Relaxed surfaces of CuSi2AlN4 (I-4)

Miller indices refer to the conventional cell with roughly a = 4.4 Å, c = 8.0 Å. A slab's termination, or an adsorbate's site, needn't be the most stable one. Unless it was free, the lattice is the bulk crystal's, which may come from another functional.

A (101) slab (3 Al, 3 Cu, 12 N and 6 Si atoms), relaxed in r2SCAN with the first 8 atoms held:
24
Lattice="4.3422 0 0 -2.1711 4.6917 0 0 0 25.0612" pbc="T T F"
Cu 2.171 2.682 10.919
N 0.891 1.175 11.434
Al 0 4.526 11.882
N -1.017 3.063 12.562
Si 0 1.678 12.844
N 3.451 0.234 13.238
Si 2.171 3.521 13.806
N 1.017 2.238 14.142
Cu 2.136 4.529 7.334
N 0.9 3.181 7.518
Al 2.026 1.958 8.259
N 1.167 0.395 8.702
Si 0.055 3.691 8.918
N -0.857 2.25 9.365
Si -0.007 0.836 9.992
N 1.006 4.259 10.278
Cu 2.169 0.665 14.78
N -1.281 3.855 15.242
Al 0.001 2.574 15.782
N 3.416 1.046 16.393
Si 2.234 4.311 16.788
N 1.321 2.88 17.062
Si 1.988 1.349 17.29
N 1.195 0.075 17.904

A (102) slab (7 Al, 7 Cu, 28 N and 14 Si atoms), relaxed in r2SCAN with the first 24 atoms held:
56
Lattice="4.3422 0 0 0 12.0256 0 0 0 23.4197" pbc="T T F"
N 3.451 1.383 10.077
N 3.188 10.573 10.074
Si 0 2.877 10.166
Al 0 5.883 10.166
N 3.062 7.297 10.172
Cu 0 8.89 10.166
Si 0 11.896 10.166
N 3.325 4.28 10.343
N 1.017 2.993 11.575
N 1.28 5.828 11.579
Cu 2.171 1.309 11.668
Si 2.171 4.315 11.668
Si 2.171 7.322 11.668
Al 2.171 10.328 11.668
N 0.891 11.742 11.674
N 1.154 8.725 11.844
N 3.188 7.437 13.077
N 3.451 10.273 13.081
Al 0 2.748 13.17
N 3.062 4.162 13.175
Cu 0 5.754 13.17
Si 0 8.76 13.17
Si 0 11.767 13.17
N 3.325 1.144 13.346
N 3.73 4.546 6.757
Cu 3.527 0.084 6.851
N 3.064 1.838 7.021
N 3.086 10.366 7.156
N 3.288 7.404 7.331
Si 4.11 3.034 7.368
Al 4.177 9.034 7.444
Si 4.126 5.96 7.456
Cu 2.344 4.5 8.521
Al 2.142 1.404 8.588
N 1.061 6.107 8.582
N 1.289 8.962 8.578
Si 2.193 10.525 8.595
N 0.936 2.947 8.671
Si 2.159 7.478 8.673
N 1.134 11.864 8.846
N 1.264 2.693 14.603
N 1.056 11.812 14.579
Si 2.176 1.165 14.746
Si 2.205 4.125 14.734
Al 2.161 7.23 14.666
N 0.928 8.622 14.655
N 1.23 5.618 14.852
Cu 2.33 10.142 14.92
Si 4.131 5.67 15.749
Si 4.098 8.743 15.919
N 3.297 4.289 16.025
Cu 4.166 2.479 16.052
N 3.429 7.183 16.092
Al 4.216 11.759 16.095
N 2.961 0.994 16.221
N 3.676 10.127 16.639

A (103) slab (5 Al, 5 Cu, 20 N and 10 Si atoms), relaxed in r2SCAN with the first 15 atoms held:
40
Lattice="4.3422 0 0 -2.1711 7.728 0 0 0 25.5886" pbc="T T F"
N 3.325 3.58 10.785
Al 0 5.188 10.923
N -1.28 6.573 11.204
Cu 2.171 0.409 11.508
N 1.017 2.078 11.744
Si 2.171 3.358 12.092
N 1.28 4.859 12.299
Si 2.171 6.307 12.676
N 1.154 7.649 13.122
Al 0 1.528 13.26
N 3.062 2.914 13.541
Cu 0 4.477 13.845
N -1.154 6.146 14.081
Si 0 7.426 14.429
N 1.28 1.199 14.636
N 3.152 1.641 7.066
N -0.625 4.484 7.371
Si -0.281 2.852 7.605
Si -0.214 5.794 8.249
Al 2.137 1.112 8.412
N -1.046 7.236 8.447
N 0.929 2.56 8.881
Cu 2.317 4.146 8.991
N 1.054 5.718 9.417
Si 2.158 7.061 9.736
N 3.425 0.794 9.975
Si 0.001 2.227 10.315
Si 2.179 2.642 15.012
N 1.131 3.969 15.467
Al 2.137 5.559 15.54
N 0.93 6.982 15.871
Cu 0.139 0.728 16.385
N 3.205 2.444 16.445
Si 0.002 3.747 16.839
N -0.941 5.295 17.007
Si -0.214 6.836 17.14
Al 1.954 2.025 17.854
N 1.445 0.331 18.08
N 0.786 3.352 18.293
Cu 2.089 4.683 18.251
